Relaxed structures from a DFT study of Ag on Mo's site at the 1/2⟨111⟩ screw dislocation in Mo (Im-3m)

They can include metastable forms and reference structures, such as a clean host or a free molecule. Learned potentials proposed many of the starting structures, and made any amorphous part.

The defect in the dipole's cell (AgMo692), relaxed in PBEsol with the first 510 atoms held:
693
Lattice="26.8772 -24.396 1.3538 26.8772 24.396 -1.3538 0 0 8.1315" pbc="T T T"
Mo 27.551 21.079 -1.038
Mo 37.763 12.198 -0.619
Mo 14.741 12.197 -0.55
Mo 18.612 9.994 -0.378
Mo 33.944 9.976 -0.445
Mo 18.611 14.401 -0.379
Mo 33.944 14.419 -0.445
Mo 18.619 5.584 -0.28
Mo 22.465 7.778 -0.258
Mo 30.125 7.75 -0.296
Mo 26.304 9.98 -0.275
Mo 22.466 12.197 -0.3
Mo 30.128 12.197 -0.337
Mo 26.304 14.414 -0.275
Mo 22.464 16.616 -0.258
Mo 30.125 16.645 -0.294
Mo 30.104 3.303 -0.164
Mo 26.291 5.543 -0.197
Mo 26.291 18.851 -0.195
Mo 30.104 21.093 -0.162
Mo 18.591 1.157 -0.052
Mo 9.552 3.385 -0.087
Mo 22.445 3.35 -0.132
Mo 44.13 5.527 -0.096
Mo 26.25 1.105 -0.048
Mo 26.25 23.29 -0.046
Mo 40.315 3.336 0.076
Mo 9.573 7.785 0.066
Mo 33.864 -3.379 0.217
Mo 18.54 -3.298 0.217
Mo 37.721 -1.165 0.218
Mo 14.756 -1.093 0.219
Mo 40.31 7.77 0.152
Mo 46.767 -3.369 0.291
Mo 13.46 5.582 0.335
Mo 13.452 9.99 0.295
Mo 36.489 9.981 0.348
Mo 36.489 14.414 0.348
Mo 42.921 -1.168 0.367
Mo 4.481 -1.073 0.375
Mo 50.574 -1.123 0.409
Mo 36.49 5.544 0.408
Mo 14.707 -5.544 0.492
Mo 46.715 1.072 0.525
Mo 8.275 1.167 0.533
Mo 17.328 7.789 0.514
Mo 32.672 7.75 0.537
Mo 17.321 12.197 0.467
Mo 32.672 12.197 0.495
Mo 32.671 16.646 0.538
Mo 37.745 -9.991 0.606
Mo 37.737 -5.582 0.565
Mo 21.183 9.991 0.593
Mo 28.854 9.975 0.601
Mo 25.027 12.197 0.622
Mo 21.183 14.403 0.593
Mo 28.854 14.42 0.602
Mo 10.887 -7.77 0.749
Mo 36.44 1.092 0.681
Mo 13.476 1.164 0.683
Mo 32.656 3.297 0.683
Mo 17.332 3.379 0.684
Mo 28.844 5.531 0.683
Mo 21.181 5.573 0.682
Mo 25.023 7.767 0.661
Mo 25.022 16.627 0.661
Mo 21.18 18.821 0.681
Mo 28.843 18.864 0.685
Mo 41.624 -7.786 0.834
Mo 10.882 -3.336 0.824
Mo 28.804 1.088 0.845
Mo 24.998 3.333 0.777
Mo 42.866 3.307 0.773
Mo 8.274 5.585 0.841
Mo 24.997 21.062 0.779
Mo 24.946 -1.106 0.948
Mo 21.143 1.14 0.86
Mo 42.856 7.758 0.922
Mo 7.066 -5.528 0.996
Mo 41.644 -3.385 0.987
Mo 32.605 -1.158 0.952
Mo 17.288 -1.068 1.019
Mo 45.495 -5.585 1.072
Mo 39.037 1.108 1.125
Mo 12.16 3.405 1.129
Mo 39.036 5.555 1.128
Mo 12.16 7.783 1.13
Mo 39.037 9.986 1.128
Mo 49.321 -3.351 1.222
Mo 7.031 -1.067 1.238
Mo 17.254 -5.528 1.26
Mo 36.428 -3.385 1.264
Mo 45.468 -1.158 1.301
Mo 35.217 7.758 1.334
Mo 16.033 9.992 1.327
Mo 35.216 12.198 1.302
Mo 16.033 14.403 1.326
Mo 35.217 16.638 1.335
Mo 36.449 -7.785 1.418
Mo 13.438 -3.337 1.432
Mo 3.176 1.141 1.397
Mo 49.269 1.088 1.41
Mo 16.046 5.584 1.418
Mo 31.4 9.973 1.448
Mo 31.4 14.422 1.449
Mo 13.434 -12.198 1.52
Mo 13.433 -7.771 1.506
Mo 35.207 3.307 1.482
Mo 31.394 5.524 1.536
Mo 19.9 7.787 1.502
Mo 23.747 9.985 1.53
Mo 19.897 12.197 1.456
Mo 27.58 12.197 1.513
Mo 23.747 14.409 1.53
Mo 19.899 16.607 1.502
Mo 31.394 18.871 1.538
Mo 40.328 -9.991 1.648
Mo 41.633 1.091 1.572
Mo 10.846 1.166 1.581
Mo 45.417 3.297 1.571
Mo 6.988 3.379 1.576
Mo 19.891 3.368 1.649
Mo 23.737 5.558 1.61
Mo 27.576 7.757 1.552
Mo 27.576 16.637 1.553
Mo 23.736 18.836 1.611
Mo 40.336 -5.583 1.687
Mo 31.358 1.073 1.729
Mo 16.045 1.166 1.726
Mo 27.551 3.316 1.671
Mo 27.551 21.079 1.672
Mo 27.5 -23.273 1.845
Mo 9.613 -5.544 1.763
Mo 27.5 -1.123 1.845
Mo 23.697 1.122 1.766
Mo 41.583 5.543 1.848
Mo 44.204 -7.79 1.866
Mo 35.151 -1.167 1.885
Mo 19.838 -1.074 1.882
Mo 10.861 5.582 1.923
Mo 41.585 9.981 1.909
Mo 44.208 -3.379 2.035
Mo 5.78 -3.297 2.04
Mo 40.35 -1.167 2.029
Mo 9.564 -1.092 2.039
Mo 15.989 -3.308 2.129
Mo 37.763 7.77 2.105
Mo 37.763 12.198 2.091
Mo 35.15 -5.585 2.193
Mo 1.927 -1.089 2.201
Mo 48.02 -1.142 2.214
Mo 37.759 3.336 2.178
Mo 14.747 7.785 2.193
Mo 14.741 12.197 2.161
Mo 15.98 -7.759 2.277
Mo 51.823 1.105 2.303
Mo 5.729 1.157 2.31
Mo 14.768 3.384 2.347
Mo 18.612 9.994 2.332
Mo 33.944 9.976 2.265
Mo 18.611 14.401 2.332
Mo 33.944 14.419 2.266
Mo 44.165 1.067 2.373
Mo 33.943 5.527 2.351
Mo 18.619 5.584 2.431
Mo 30.125 7.75 2.415
Mo 26.304 9.98 2.436
Mo 22.466 12.197 2.411
Mo 30.128 12.197 2.373
Mo 26.304 14.414 2.436
Mo 30.125 16.645 2.417
Mo 39.037 -12.198 2.483
Mo 12.16 -9.986 2.483
Mo 39.036 -7.784 2.481
Mo 12.16 -5.555 2.483
Mo 39.037 -3.406 2.482
Mo 12.159 -1.109 2.486
Mo 30.104 3.303 2.546
Mo 26.291 5.543 2.514
Mo 22.465 7.778 2.452
Mo 22.464 16.616 2.452
Mo 26.291 18.851 2.515
Mo 30.104 21.093 2.549
Mo 33.908 1.067 2.592
Mo 9.552 3.385 2.624
Mo 22.445 3.35 2.579
Mo 44.13 5.527 2.615
Mo 26.25 1.105 2.663
Mo 18.591 1.157 2.659
Mo 26.25 23.29 2.665
Mo 42.922 -5.586 2.769
Mo 8.331 -3.307 2.838
Mo 22.392 -1.089 2.766
Mo 30.053 -1.141 2.751
Mo 40.315 3.336 2.786
Mo 9.573 7.785 2.777
Mo 33.864 -3.379 2.928
Mo 18.54 -3.298 2.928
Mo 37.721 -1.165 2.929
Mo 14.756 -1.093 2.93
Mo 40.31 7.77 2.862
Mo 46.767 -3.369 3.001
Mo 13.46 5.582 3.046
Mo 13.452 9.99 3.005
Mo 42.921 -1.168 3.078
Mo 4.481 -1.073 3.086
Mo 50.574 -1.123 3.12
Mo 36.49 5.544 3.118
Mo 36.489 9.981 3.058
Mo 36.489 14.414 3.059
Mo 14.707 -5.544 3.203
Mo 46.715 1.072 3.236
Mo 8.275 1.167 3.243
Mo 17.328 7.789 3.224
Mo 32.672 7.75 3.247
Mo 17.321 12.197 3.178
Mo 32.672 12.197 3.205
Mo 32.671 16.646 3.249
Mo 37.745 -14.406 3.317
Mo 14.708 -9.982 3.263
Mo 37.745 -9.991 3.316
Mo 37.737 -5.582 3.276
Mo 21.183 9.991 3.303
Mo 28.854 9.975 3.312
Mo 25.027 12.197 3.332
Mo 21.183 14.403 3.303
Mo 28.854 14.42 3.313
Mo 36.441 1.092 3.392
Mo 13.476 1.164 3.394
Mo 32.656 3.297 3.394
Mo 17.332 3.379 3.394
Mo 28.844 5.531 3.393
Mo 21.181 5.573 3.393
Mo 25.023 7.767 3.371
Mo 25.022 16.627 3.372
Mo 21.18 18.821 3.392
Mo 28.844 18.864 3.396
Mo 10.887 -7.77 3.459
Mo 41.624 -7.786 3.545
Mo 10.882 -3.336 3.535
Mo 24.998 3.333 3.488
Mo 42.866 3.307 3.483
Mo 24.997 21.062 3.489
Mo 21.143 1.14 3.571
Mo 28.804 1.088 3.556
Mo 8.274 5.585 3.552
Mo 42.856 7.758 3.633
Mo 7.066 -5.528 3.707
Mo 41.644 -3.385 3.697
Mo 32.605 -1.158 3.663
Mo 17.288 -1.068 3.73
Mo 24.946 -1.106 3.658
Mo 45.495 -5.585 3.782
Mo 39.037 1.108 3.835
Mo 12.16 3.405 3.839
Mo 39.036 5.555 3.839
Mo 12.16 7.783 3.84
Mo 39.037 9.986 3.839
Mo 49.321 -3.351 3.932
Mo 7.031 -1.067 3.949
Mo 17.254 -5.528 3.97
Mo 36.429 -3.385 3.975
Mo 45.468 -1.158 4.011
Mo 35.217 7.758 4.045
Mo 16.033 9.992 4.037
Mo 35.216 12.198 4.013
Mo 16.033 14.403 4.036
Mo 35.217 16.638 4.045
Mo 36.449 -7.785 4.129
Mo 13.438 -3.337 4.143
Mo 3.176 1.141 4.108
Mo 49.269 1.088 4.12
Mo 16.046 5.584 4.129
Mo 13.434 -12.198 4.23
Mo 13.433 -7.771 4.217
Mo 35.207 3.307 4.193
Mo 31.394 5.524 4.246
Mo 19.9 7.787 4.213
Mo 23.747 9.985 4.24
Mo 31.4 9.973 4.158
Mo 19.897 12.197 4.166
Mo 27.58 12.197 4.223
Mo 23.747 14.409 4.24
Mo 31.4 14.422 4.159
Mo 19.899 16.607 4.212
Mo 31.394 18.871 4.248
Mo 41.633 1.091 4.283
Mo 10.846 1.166 4.292
Mo 45.417 3.297 4.281
Mo 6.988 3.379 4.286
Mo 23.737 5.558 4.321
Mo 27.576 7.757 4.262
Mo 27.576 16.637 4.264
Mo 23.736 18.836 4.321
Mo 40.328 -9.991 4.359
Mo 40.336 -5.583 4.398
Mo 31.358 1.073 4.439
Mo 16.045 1.166 4.437
Mo 27.551 3.316 4.381
Mo 19.891 3.368 4.359
Mo 27.551 21.079 4.383
Mo 9.613 -5.544 4.473
Mo 23.697 1.122 4.476
Mo 27.5 -23.273 4.556
Mo 44.204 -7.79 4.576
Mo 35.151 -1.167 4.596
Mo 19.838 -1.074 4.593
Mo 27.5 -1.123 4.556
Mo 41.583 5.543 4.558
Mo 10.861 5.582 4.634
Mo 41.585 9.981 4.619
Mo 44.209 -3.379 4.746
Mo 40.351 -1.167 4.739
Mo 9.564 -1.092 4.749
Mo 5.78 -3.298 4.751
Mo 15.989 -3.308 4.839
Mo 37.763 7.77 4.815
Mo 37.763 12.198 4.802
Mo 35.15 -5.585 4.903
Mo 1.927 -1.089 4.911
Mo 48.02 -1.142 4.924
Mo 37.759 3.336 4.889
Mo 14.747 7.785 4.903
Mo 14.741 12.197 4.871
Mo 15.98 -7.759 4.987
Mo 51.823 1.105 5.013
Mo 5.729 1.157 5.021
Mo 18.612 9.994 5.043
Mo 33.944 9.976 4.976
Mo 18.611 14.401 5.042
Mo 33.944 14.419 4.976
Mo 44.165 1.067 5.083
Mo 14.768 3.384 5.058
Mo 33.943 5.527 5.062
Mo 18.619 5.584 5.141
Mo 30.125 7.75 5.125
Mo 26.304 9.98 5.146
Mo 22.466 12.197 5.121
Mo 30.128 12.197 5.084
Mo 26.304 14.414 5.146
Mo 30.125 16.645 5.127
Mo 39.037 -12.198 5.193
Mo 12.16 -9.986 5.193
Mo 39.036 -7.784 5.192
Mo 12.16 -5.555 5.193
Mo 39.037 -3.406 5.193
Mo 12.159 -1.109 5.196
Mo 26.291 5.543 5.224
Mo 22.465 7.778 5.163
Mo 22.464 16.616 5.163
Mo 26.291 18.851 5.226
Mo 33.908 1.067 5.302
Mo 30.104 3.303 5.257
Mo 9.552 3.385 5.334
Mo 22.445 3.35 5.289
Mo 44.13 5.527 5.325
Mo 30.104 21.093 5.259
Mo 26.25 1.105 5.373
Mo 18.591 1.157 5.369
Mo 26.25 23.29 5.375
Mo 42.922 -5.586 5.48
Mo 8.331 -3.307 5.549
Mo 22.392 -1.089 5.476
Mo 30.053 -1.141 5.462
Mo 40.315 3.336 5.497
Mo 9.573 7.785 5.487
Mo 33.864 -3.379 5.638
Mo 18.54 -3.298 5.638
Mo 37.721 -1.164 5.639
Mo 14.756 -1.093 5.64
Mo 40.31 7.77 5.573
Mo 46.767 -3.369 5.712
Mo 13.452 9.99 5.716
Mo 42.921 -1.168 5.788
Mo 4.481 -1.073 5.796
Mo 50.574 -1.123 5.83
Mo 36.49 5.544 5.829
Mo 13.46 5.582 5.756
Mo 36.489 9.981 5.769
Mo 36.489 14.414 5.769
Mo 14.707 -5.544 5.913
Mo 46.715 1.072 5.946
Mo 17.328 7.789 5.935
Mo 17.321 12.197 5.888
Mo 32.672 12.197 5.916
Mo 37.745 -14.406 6.027
Mo 14.708 -9.982 5.973
Mo 37.745 -9.991 6.027
Mo 37.737 -5.582 5.986
Mo 8.275 1.167 5.954
Mo 32.672 7.75 5.958
Mo 21.183 9.991 6.014
Mo 28.854 9.975 6.022
Mo 25.027 12.197 6.043
Mo 21.183 14.403 6.014
Mo 28.854 14.42 6.024
Mo 32.671 16.646 5.96
Mo 36.44 1.092 6.102
Mo 13.476 1.164 6.105
Mo 32.656 3.297 6.104
Mo 17.332 3.379 6.105
Mo 28.844 5.531 6.104
Mo 21.181 5.573 6.103
Mo 25.023 7.767 6.082
Mo 25.022 16.627 6.083
Mo 21.18 18.821 6.103
Mo 28.844 18.864 6.107
Mo 10.887 -7.77 6.17
Mo 10.882 -3.336 6.245
Mo 24.998 3.333 6.198
Mo 42.866 3.307 6.194
Mo 24.997 21.062 6.2
Mo 41.624 -7.786 6.255
Mo 21.143 1.14 6.281
Mo 28.804 1.088 6.266
Mo 8.274 5.585 6.262
Mo 42.856 7.758 6.343
Mo 7.066 -5.528 6.417
Mo 41.644 -3.385 6.408
Mo 32.605 -1.158 6.374
Mo 17.288 -1.068 6.44
Mo 24.946 -1.106 6.369
Mo 45.495 -5.585 6.493
Mo 39.037 1.108 6.546
Mo 39.036 5.555 6.55
Mo 39.037 9.986 6.549
Mo 49.321 -3.351 6.643
Mo 12.16 3.405 6.55
Mo 12.16 7.783 6.551
Mo 17.254 -5.528 6.681
Mo 36.428 -3.385 6.685
Mo 45.468 -1.158 6.722
Mo 7.031 -1.067 6.659
Mo 16.033 9.992 6.748
Mo 35.216 12.198 6.724
Mo 16.033 14.403 6.747
Mo 36.449 -7.785 6.839
Mo 3.176 1.141 6.819
Mo 49.269 1.088 6.83
Mo 16.046 5.584 6.839
Mo 35.217 7.758 6.756
Mo 35.217 16.638 6.756
Mo 13.434 -12.198 6.941
Mo 13.433 -7.771 6.927
Mo 13.438 -3.337 6.854
Mo 35.207 3.307 6.903
Mo 19.9 7.787 6.924
Mo 31.4 9.973 6.869
Mo 19.897 12.197 6.877
Mo 27.58 12.197 6.934
Mo 31.4 14.422 6.87
Mo 19.899 16.607 6.923
Mo 41.633 1.091 6.994
Mo 10.846 1.166 7.003
Mo 45.417 3.297 6.992
Mo 6.988 3.379 6.997
Mo 31.394 5.524 6.957
Mo 23.737 5.558 7.032
Mo 27.576 7.757 6.973
Mo 23.747 9.985 6.951
Mo 23.747 14.409 6.951
Mo 27.576 16.637 6.974
Mo 23.736 18.836 7.032
Mo 31.394 18.871 6.959
Mo 40.328 -9.991 7.069
Mo 40.336 -5.583 7.108
Mo 31.358 1.073 7.149
Mo 16.045 1.166 7.148
Mo 27.551 3.316 7.092
Mo 19.891 3.368 7.07
Mo 9.613 -5.544 7.184
Mo 23.697 1.122 7.187
Mo 27.5 -23.273 7.266
Mo 44.204 -7.79 7.287
Mo 35.152 -1.167 7.306
Mo 19.838 -1.074 7.304
Mo 27.5 -1.123 7.266
Mo 41.583 5.543 7.269
Mo 10.861 5.582 7.345
Mo 41.585 9.981 7.329
Mo 40.351 -1.167 7.449
Mo 44.209 -3.379 7.457
Mo 5.78 -3.297 7.462
Mo 15.989 -3.308 7.55
Mo 9.564 -1.092 7.46
Mo 37.763 7.77 7.526
Mo 35.15 -5.585 7.614
Mo 1.927 -1.089 7.622
Mo 48.02 -1.142 7.634
Mo 37.759 3.336 7.599
Mo 14.747 7.785 7.614
Mo 15.98 -7.759 7.698
Mo 51.823 1.105 7.724
Mo 5.729 1.157 7.732
Mo 44.165 1.067 7.793
Mo 14.768 3.384 7.769
Mo 33.943 5.527 7.772
Mo 39.037 -12.198 7.903
Mo 12.16 -9.986 7.904
Mo 39.036 -7.784 7.902
Mo 12.16 -5.555 7.904
Mo 39.037 -3.406 7.904
Mo 12.159 -1.109 7.907
Mo 33.908 1.067 8.012
Mo 42.922 -5.586 8.191
Mo 22.392 -1.089 8.187
Mo 30.053 -1.141 8.172
Mo 8.33 -3.307 8.26
Mo 37.745 -14.406 8.737
Mo 14.708 -9.982 8.684
Mo 4.431 3.367 0.61
Mo 46.68 5.524 0.72
Mo 28.752 -3.349 1.032
Mo 24.904 -18.853 1.095
Mo 24.904 -5.544 1.096
Mo 21.092 -3.305 1.065
Mo 32.58 -18.813 1.182
Mo 21.072 -16.647 1.193
Mo 28.738 -16.628 1.155
Mo 24.907 -14.39 1.192
Mo 21.057 -12.198 1.235
Mo 28.698 -12.198 1.219
Mo 24.907 -10.007 1.192
Mo 28.738 -7.768 1.155
Mo 21.072 -7.75 1.195
Mo 32.579 -5.583 1.18
Mo 17.251 -14.42 1.345
Mo 32.586 -14.402 1.278
Mo 17.251 -9.977 1.345
Mo 32.586 -9.995 1.277
Mo 36.455 -12.198 1.45
Mo 23.646 -21.08 1.938
Mo 23.645 -3.317 1.94
Mo 27.46 -18.836 2
Mo 27.459 -5.56 2.001
Mo 31.307 -3.367 1.963
Mo 23.619 -16.643 2.052
Mo 31.296 -16.607 2.109
Mo 27.477 -14.463 2.059
Mo 23.56 -12.198 2.081
Mo 27.477 -9.933 2.059
Mo 23.619 -7.754 2.054
Mo 31.296 -7.789 2.109
Mo 19.802 -5.525 2.076
Mo 19.798 -14.422 2.162
Mo 31.305 -12.198 2.151
Mo 19.799 -9.974 2.164
Mo 35.164 -14.404 2.286
Mo 15.979 -12.198 2.31
Mo 35.164 -9.993 2.285
Mo 47.969 3.301 2.418
Mo 26.199 -21.063 2.832
Mo 26.198 -3.333 2.834
Mo 22.353 -18.866 2.927
Mo 30.017 -18.823 2.928
Mo 26.174 -16.634 2.948
Mo 26.173 -7.761 2.949
Mo 30.016 -5.573 2.928
Mo 22.352 -5.531 2.93
Mo 22.337 -14.424 3.009
Mo 30.019 -14.407 3.019
Ag 26.183 -12.198 2.993
Mo 22.338 -9.972 3.01
Mo 30.019 -9.989 3.019
Mo 18.524 -16.647 3.072
Mo 33.87 -16.607 3.099
Mo 18.525 -12.198 3.114
Mo 33.876 -12.198 3.144
Mo 18.525 -7.75 3.074
Mo 33.869 -7.79 3.097
Mo 4.43 3.369 3.32
Mo 46.679 5.523 3.43
Mo 28.753 -21.046 3.742
Mo 28.752 -3.35 3.742
Mo 24.906 -18.851 3.806
Mo 24.905 -5.546 3.807
Mo 21.091 -3.302 3.775
Mo 32.579 -18.812 3.892
Mo 21.072 -16.645 3.904
Mo 28.735 -16.621 3.873
Mo 24.862 -14.465 3.902
Mo 28.792 -12.198 3.934
Mo 24.862 -9.931 3.903
Mo 21.072 -7.752 3.906
Mo 28.734 -7.775 3.873
Mo 32.578 -5.584 3.89
Mo 32.584 -14.402 3.989
Mo 21.066 -12.198 3.953
Mo 32.584 -9.994 3.989
Mo 17.253 -14.42 4.055
Mo 17.253 -9.977 4.056
Mo 36.458 -12.198 4.16
Mo 23.645 -21.082 4.648
Mo 27.461 -18.837 4.711
Mo 27.461 -5.559 4.712
Mo 31.306 -3.369 4.673
Mo 23.645 -3.315 4.651
Mo 23.614 -16.649 4.771
Mo 31.297 -16.609 4.82
Mo 27.433 -14.382 4.773
Mo 23.646 -12.198 4.792
Mo 27.433 -10.013 4.773
Mo 31.297 -7.787 4.82
Mo 23.614 -7.748 4.772
Mo 19.801 -5.524 4.786
Mo 19.796 -14.422 4.873
Mo 31.313 -12.198 4.869
Mo 19.796 -9.974 4.874
Mo 35.165 -14.404 4.995
Mo 15.982 -12.198 5.019
Mo 35.165 -9.993 4.995
Mo 47.97 3.303 5.129
Mo 26.199 -21.062 5.543
Mo 26.198 -3.334 5.544
Mo 22.351 -18.868 5.639
Mo 30.017 -18.823 5.639
Mo 30.017 -5.573 5.639
Mo 22.351 -5.528 5.641
Mo 26.177 -16.632 5.662
Mo 22.337 -14.42 5.723
Mo 30.016 -14.409 5.732
Mo 22.337 -9.976 5.724
Mo 30.016 -9.987 5.733
Mo 26.177 -7.764 5.663
Mo 18.526 -16.647 5.783
Mo 33.869 -16.606 5.81
Mo 18.524 -12.198 5.826
Mo 26.17 -12.198 5.755
Mo 18.526 -7.751 5.785
Mo 33.869 -7.791 5.808
Mo 33.878 -12.198 5.857
Mo 4.429 3.369 6.031
Mo 46.678 5.523 6.141
Mo 28.753 -21.048 6.452
Mo 24.904 -18.853 6.515
Mo 24.904 -5.543 6.517
Mo 21.093 -3.305 6.485
Mo 28.751 -3.348 6.452
Mo 32.581 -18.812 6.601
Mo 21.072 -16.648 6.614
Mo 28.727 -16.607 6.574
Mo 24.889 -14.422 6.598
Mo 28.74 -12.198 6.626
Mo 24.889 -9.974 6.598
Mo 28.726 -7.789 6.575
Mo 21.072 -7.749 6.616
Mo 32.58 -5.584 6.6
Mo 32.587 -14.401 6.699
Mo 21.08 -12.198 6.654
Mo 32.587 -9.996 6.698
Mo 17.251 -14.422 6.764
Mo 17.251 -9.975 6.765
Mo 36.455 -12.198 6.871
Mo 23.646 -21.082 7.36
Mo 27.462 -18.838 7.422
Mo 27.462 -5.559 7.423
Mo 31.305 -3.37 7.384
Mo 23.646 -3.315 7.362
Mo 23.626 -16.629 7.483
Mo 31.297 -16.61 7.532
Mo 27.453 -14.418 7.499
Mo 23.609 -12.198 7.518
Mo 27.453 -9.978 7.499
Mo 23.626 -7.768 7.485
Mo 31.297 -7.786 7.531
Mo 19.8 -5.524 7.497
Mo 19.795 -14.422 7.584
Mo 31.288 -12.198 7.581
Mo 19.795 -9.975 7.586
Mo 35.165 -14.405 7.707
Mo 15.982 -12.198 7.73
Mo 35.165 -9.992 7.706
Mo 47.97 3.303 7.84
Mo 26.2 -21.062 8.252
Mo 22.352 -18.867 8.347
Mo 30.018 -18.825 8.347
Mo 30.017 -5.571 8.346
Mo 22.352 -5.53 8.349
Mo 26.199 -3.334 8.254
Mo 26.171 -16.633 8.366
Mo 22.34 -14.425 8.427
Mo 30.019 -14.403 8.437
Mo 26.169 -12.198 8.358
Mo 22.341 -9.971 8.428
Mo 30.018 -9.993 8.437
Mo 26.171 -7.763 8.367
Mo 18.525 -16.646 8.493
Mo 33.869 -16.607 8.519
Mo 18.521 -12.198 8.535
Mo 18.525 -7.751 8.495
Mo 33.868 -7.79 8.518
Mo 33.878 -12.198 8.565
Mo 28.753 -21.047 9.164
